Relaxed point defects in ZnGeAsP (Cc)

Each is one defect in a periodic cell, named by the atoms that it adds and removes. Nearby atoms may have rearranged, and its site needn't be the most stable one. Unless it was free, the lattice is the bulk crystal's, which may come from another functional.

Zn in place of one As atom (As11Ge12P12Zn13, charge +1), loosely relaxed in r2SCAN+rVV10:
48
Lattice="3.9056 7.8349 -5.4407 -3.9056 7.8349 5.4407 7.857 3.9175 5.4739" pbc="T T T"
Zn 1.98 6.777 -2.68
P 3.9 6.842 -1.323
As 3.917 10.747 -1.349
P 7.879 10.83 -1.342
Zn 3.967 4.931 0.034
Ge 3.834 8.752 0.018
Zn 0.008 8.928 0.024
Zn 7.882 8.938 0.043
Zn 3.904 12.78 -0.017
Zn 0.049 1.154 0.094
Ge 7.785 12.683 0.058
P 5.828 12.714 1.34
As 1.928 4.879 1.367
P 5.861 4.856 1.429
P 1.928 8.799 1.375
As 5.837 8.81 1.39
P 9.776 8.808 1.423
As 1.937 12.705 1.415
As 9.773 12.728 1.437
P 1.987 16.637 1.385
Zn 2.057 2.862 2.747
Ge 1.828 6.877 2.704
Ge 1.879 14.736 2.721
Zn 5.893 6.803 2.784
Zn 1.955 10.678 2.764
Ge 5.783 10.811 2.768
Ge 9.763 14.722 2.774
Zn 5.963 14.41 2.89
P -0.09 6.8 4.009
As 3.806 6.832 4.116
P 7.806 6.908 4.133
As -0.042 10.729 4.135
P 3.86 10.823 4.139
As 7.795 10.828 4.124
As 3.887 14.747 4.096
P 7.855 14.791 4.134
Zn 4.175 8.844 5.337
Ge -0.044 8.638 5.4
Ge 7.789 8.814 5.472
Ge 3.858 12.729 5.501
Ge 7.792 16.668 5.535
P 5.883 8.783 6.856
Zn 1.816 8.868 6.87
As 5.853 12.745 6.852
Zn 5.861 10.7 8.172
Ge 5.825 14.739 8.224
Ge 2.063 10.81 8.292
As 3.992 10.876 9.689

Zn in place of one As atom (As11Ge12P12Zn13, charge -1), relaxed in r2SCAN+rVV10:
48
Lattice="3.9056 7.8349 -5.4407 -3.9056 7.8349 5.4407 7.857 3.9175 5.4739" pbc="T T T"
Zn 2.007 6.787 -2.725
P 3.927 6.866 -1.348
As 3.926 10.776 -1.339
P 7.849 10.869 -1.309
Zn 0.016 1.091 0.016
Zn 4.021 4.946 0.002
Ge 3.864 8.767 0.012
Zn 0.071 8.903 0.007
Zn 7.888 8.939 0.006
Ge 7.751 12.729 0.027
Zn 3.935 12.826 -0.008
P 1.91 0.986 1.353
As 1.993 4.888 1.363
P 1.964 8.798 1.384
As 5.871 8.79 1.372
As 1.952 12.722 1.408
P 5.837 12.706 1.383
As 9.757 12.743 1.397
Zn 2.059 2.861 2.744
Zn 5.949 6.746 2.709
Ge 1.88 6.881 2.731
Zn 6.087 14.539 2.743
Ge 9.802 14.743 2.742
Ge 1.914 14.771 2.702
Zn 1.997 10.69 2.787
Ge 5.801 10.787 2.761
P -0.064 6.862 4.037
As 3.919 6.851 4.048
As 3.969 14.769 4.02
P 7.85 6.891 4.089
As -0.045 10.734 4.114
As 7.834 10.793 4.108
P 7.917 14.757 4.133
P 3.913 10.738 4.175
Ge 3.906 12.715 5.43
Ge -0.032 8.716 5.49
Zn 4.019 8.755 5.533
Ge 7.851 8.774 5.464
Ge 7.823 16.668 5.483
Zn 1.975 8.838 6.756
P 5.947 8.778 6.795
P 2.023 12.672 6.797
As 5.893 12.732 6.81
P 5.895 16.644 6.815
Ge 1.922 10.721 8.2
Zn 5.903 10.677 8.153
Ge 5.859 14.736 8.172
As 3.936 10.839 9.575

Zn in place of one As atom (As11Ge12P12Zn13, charge -3), relaxed in r2SCAN+rVV10:
48
Lattice="3.9056 7.8349 -5.4407 -3.9056 7.8349 5.4407 7.857 3.9175 5.4739" pbc="T T T"
Zn 2.002 6.8 -2.728
P 3.938 6.866 -1.359
P 7.885 10.863 -1.358
As 3.919 10.772 -1.348
Zn 7.887 8.933 -0.06
Zn 0.035 1.067 -0.003
Ge -0.011 4.854 0.016
Zn 4.04 4.937 0.004
Ge 3.872 8.759 0.011
Zn 0.056 8.885 0.02
Ge 7.744 12.724 0.001
Zn 3.973 12.807 0.034
As 5.893 8.798 1.348
P 9.783 8.834 1.347
As 2.006 4.891 1.371
P 5.899 4.887 1.43
P 1.967 8.782 1.386
As 1.94 12.719 1.401
P 5.881 12.677 1.413
As 9.765 12.754 1.383
Zn 6.026 14.619 2.65
Zn 2.065 2.848 2.736
Zn -1.922 6.781 2.708
Zn 5.922 6.794 2.731
Ge 5.787 10.793 2.739
Ge 1.954 14.775 2.709
Ge 9.767 14.752 2.75
Ge 1.909 6.878 2.756
Zn 1.995 10.686 2.797
As 4.012 14.725 4.025
P -0.031 6.85 4.074
As 3.925 6.912 4.098
P 7.841 6.901 4.091
As -0.058 10.719 4.112
As 7.825 10.775 4.111
P 7.874 14.709 4.132
P 3.903 10.712 4.178
Ge 3.83 12.706 5.444
Ge 7.812 16.647 5.449
Ge 0.065 8.706 5.537
Zn 3.95 8.853 5.575
Zn 1.988 8.745 6.848
P -1.968 8.808 6.771
P 5.925 8.796 6.801
As 5.862 12.738 6.814
Ge 1.93 10.716 8.081
Ge 5.853 14.767 8.164
As 3.917 10.821 9.539

Zn in place of one As atom (As11Ge12P12Zn13, charge -2, atomic moments summing to 0.5 μB), relaxed in r2SCAN+rVV10:
48
Lattice="3.9056 7.8349 -5.4407 -3.9056 7.8349 5.4407 7.857 3.9175 5.4739" pbc="T T T"
Zn 2.003 6.79 -2.725
P 3.93 6.87 -1.353
As 3.923 10.774 -1.343
P 7.869 10.867 -1.334
Zn 0.026 1.074 0.011
Zn 4.024 4.944 -0.001
Ge 3.869 8.765 0.015
Zn 0.066 8.888 0.024
Zn 7.896 8.928 -0.035
Ge 7.745 12.72 0.023
Zn 3.953 12.819 0.01
P 1.926 0.977 1.344
As 1.996 4.889 1.367
P 1.97 8.787 1.393
As 5.889 8.797 1.36
As 1.945 12.725 1.401
P 5.853 12.695 1.403
As 9.761 12.745 1.394
Zn 2.062 2.854 2.741
Zn 5.94 6.772 2.719
Ge 1.893 6.876 2.748
Ge 5.797 10.793 2.75
Zn 6.078 14.608 2.668
Ge 1.935 14.772 2.711
Zn 1.999 10.692 2.791
Ge 9.783 14.745 2.75
As 3.999 14.737 4.016
P -0.052 6.861 4.054
As 3.923 6.87 4.076
P 7.847 6.893 4.093
As -0.053 10.73 4.106
As 7.828 10.781 4.114
P 7.896 14.719 4.139
P 3.912 10.731 4.175
Ge 3.871 12.715 5.438
Ge 0.015 8.722 5.506
Zn 3.975 8.801 5.55
Ge 7.843 8.77 5.479
Ge 7.82 16.652 5.46
Zn 1.97 8.786 6.815
P 5.927 8.783 6.798
P 2.006 12.708 6.827
As 5.876 12.734 6.818
P 5.891 16.655 6.799
Ge 1.925 10.731 8.13
Zn 5.914 10.683 8.169
Ge 5.854 14.753 8.165
As 3.922 10.83 9.558

Zn in place of one Ge atom (As12Ge11P12Zn13, charge -2), relaxed in r2SCAN+rVV10:
48
Lattice="3.9056 7.8349 -5.4407 -3.9056 7.8349 5.4407 7.857 3.9175 5.4739" pbc="T T T"
Zn 2.007 6.782 -2.721
P 7.846 10.815 -1.363
P 3.906 6.872 -1.331
As 3.892 10.781 -1.321
Zn 0.085 1.065 0.048
Zn 3.989 4.931 -0.041
Ge 3.851 8.768 0.015
Zn 0.066 8.884 0.038
Zn 7.887 8.901 -0.008
Ge 7.786 12.698 0.014
Zn 3.968 12.834 -0.011
As 1.983 4.863 1.354
P 1.975 8.783 1.405
As 5.871 8.811 1.38
P 5.88 12.733 1.383
As 9.786 12.732 1.392
As 1.956 12.751 1.376
P 1.972 16.633 1.384
Zn 1.995 2.833 2.734
Zn -1.858 6.753 2.727
Ge 1.878 6.847 2.735
Zn 5.949 6.769 2.746
Zn 1.975 10.729 2.75
Ge -1.947 10.85 2.728
Ge 5.832 10.826 2.735
Zn 5.972 14.682 2.723
Ge 1.882 14.779 2.715
Ge 9.758 14.734 2.755
P 0.024 6.867 4.079
As 3.91 6.867 4.093
P 7.871 6.873 4.1
As -0.009 10.747 4.11
P 3.929 10.793 4.103
As 7.837 10.778 4.121
As 3.912 14.7 4.078
P 7.859 14.705 4.135
Zn -0.075 8.739 5.442
Ge 7.824 8.756 5.475
Zn 3.961 8.887 5.5
Ge 3.891 12.705 5.457
Ge 7.817 16.63 5.469
As 1.936 8.824 6.792
P 5.904 8.783 6.81
P 1.982 12.704 6.815
P 5.887 16.648 6.804
As 5.884 12.737 6.851
Ge 1.969 10.774 8.158
As 3.957 10.806 9.56

Zn in place of one Ge atom (As12Ge11P12Zn13, charge -1, atomic moments summing to 0.6 μB), relaxed in r2SCAN+rVV10:
48
Lattice="3.9056 7.8349 -5.4407 -3.9056 7.8349 5.4407 7.857 3.9175 5.4739" pbc="T T T"
Zn 2.004 6.783 -2.723
P 7.847 10.813 -1.363
P 3.895 6.86 -1.329
As 3.902 10.787 -1.326
Zn 0.075 1.065 0.046
Zn 3.989 4.92 -0.015
Ge 3.858 8.766 0.025
Zn 0.064 8.883 0.028
Zn 7.889 8.9 -0.004
Ge 7.787 12.7 0.017
Zn 3.969 12.855 0.004
As 1.974 4.859 1.352
P 1.97 8.785 1.39
As 5.876 8.812 1.379
P 5.88 12.736 1.379
As 9.786 12.733 1.39
As 1.956 12.76 1.375
P 1.954 16.624 1.384
Zn 2.004 2.835 2.737
Zn -1.875 6.757 2.715
Zn 5.951 6.77 2.743
Ge 1.89 6.858 2.737
Zn 1.991 10.722 2.739
Ge 5.832 10.826 2.741
Zn 5.972 14.68 2.727
Ge 1.882 14.773 2.739
Ge 9.76 14.735 2.763
P 0.007 6.89 4.055
As 3.917 6.866 4.088
P 7.867 6.869 4.098
As 0.003 10.737 4.084
P 3.926 10.79 4.097
As 7.839 10.781 4.115
As 3.917 14.703 4.077
P 7.856 14.709 4.131
Zn -0.072 8.741 5.49
Ge 7.819 8.759 5.472
Zn 3.968 8.887 5.497
Ge 3.891 12.703 5.454
Ge 7.814 16.627 5.477
As 1.947 8.83 6.788
P 5.902 8.779 6.807
P 1.983 12.699 6.811
As 5.886 12.732 6.837
P 5.886 16.649 6.806
Ge 1.972 10.776 8.174
Ge 5.899 14.757 8.196
As 3.96 10.804 9.563

Ge in place of one Zn atom (As12Ge13P12Zn11, charge +2), relaxed in r2SCAN+rVV10:
48
Lattice="3.9056 7.8349 -5.4407 -3.9056 7.8349 5.4407 7.857 3.9175 5.4739" pbc="T T T"
Zn 2.026 6.712 -2.684
Ge 1.945 10.854 -2.698
P 7.833 10.781 -1.352
P 3.919 6.884 -1.342
As 3.924 10.787 -1.314
Ge 0.024 1.027 0.008
Zn 3.97 4.977 0.003
Ge 3.881 8.771 0.024
Zn 0.078 8.894 -0.012
Zn 7.891 8.881 0.015
Ge -0.033 12.663 0.047
Ge 7.766 12.693 -0.035
Zn 4.006 12.831 0.022
As 1.967 4.893 1.375
P 1.971 8.801 1.362
As 5.892 8.8 1.388
As 1.981 12.718 1.375
P 5.917 12.709 1.39
As 9.766 12.7 1.432
P 1.967 16.639 1.369
Zn 1.994 2.896 2.741
Zn -1.841 6.819 2.695
Zn 5.914 6.764 2.727
Ge 1.929 6.907 2.713
Zn 2.044 10.685 2.728
Ge 5.844 10.801 2.734
Zn 5.95 14.611 2.737
Ge 1.901 14.698 2.74
P 0.033 6.882 4.086
As 3.922 6.88 4.099
P 7.849 6.871 4.105
As 0.016 10.8 4.073
P 3.942 10.793 4.093
As 7.84 10.765 4.11
As 3.927 14.711 4.081
P 7.864 14.725 4.093
Ge -0.017 8.796 5.4
Ge 3.876 12.696 5.428
Ge 7.811 8.794 5.516
Zn 3.972 8.902 5.464
As 1.953 8.809 6.835
P 5.883 8.808 6.839
P 1.977 12.723 6.795
As 5.89 12.718 6.785
P 5.887 16.611 6.829
Ge 1.892 10.842 8.146
Ge 5.896 14.687 8.163
As 3.946 10.762 9.525

Ge in place of one Zn atom (As12Ge13P12Zn11, charge +1, atomic moments summing to 0.5 μB), relaxed in r2SCAN+rVV10:
48
Lattice="3.9056 7.8349 -5.4407 -3.9056 7.8349 5.4407 7.857 3.9175 5.4739" pbc="T T T"
Zn 2.043 6.741 -2.713
P 7.832 10.786 -1.359
P 3.92 6.869 -1.326
As 3.905 10.788 -1.327
Ge 0.095 1.053 -0.098
Zn 3.983 4.964 0.036
Ge 3.874 8.775 0.019
Zn 0.071 8.894 0.029
Zn 7.889 8.885 0.007
Ge 7.801 12.691 -0.023
Zn 3.999 12.819 0.024
As 1.946 4.902 1.366
P 1.974 8.8 1.382
As 5.885 8.806 1.381
As 1.961 12.713 1.364
P 5.92 12.708 1.37
As 9.829 12.711 1.387
P 1.981 16.627 1.415
Zn 1.991 2.9 2.742
Zn -1.883 6.785 2.726
Zn 5.911 6.778 2.727
Ge 1.918 6.898 2.724
Zn 2.037 10.698 2.739
Ge 5.852 10.814 2.732
Zn 5.945 14.604 2.733
Ge 1.903 14.692 2.747
Ge 9.794 14.753 2.745
P 0.015 6.873 4.09
As 3.917 6.873 4.1
P 7.822 7.013 4.096
As 0 10.792 4.09
P 3.947 10.8 4.096
As 7.859 10.848 4.094
P 7.867 14.649 4.082
As 3.925 14.696 4.092
Ge -0.032 8.781 5.424
Zn 3.986 8.902 5.453
Ge 7.8 8.873 5.475
Ge 3.899 12.692 5.454
Ge 7.805 16.511 5.482
As 1.96 8.798 6.814
P 5.891 8.815 6.825
P 1.997 12.708 6.824
As 5.887 12.721 6.848
P 5.892 16.615 6.82
Ge 1.908 10.802 8.155
Ge 5.861 14.729 8.187
As 3.916 10.655 9.547
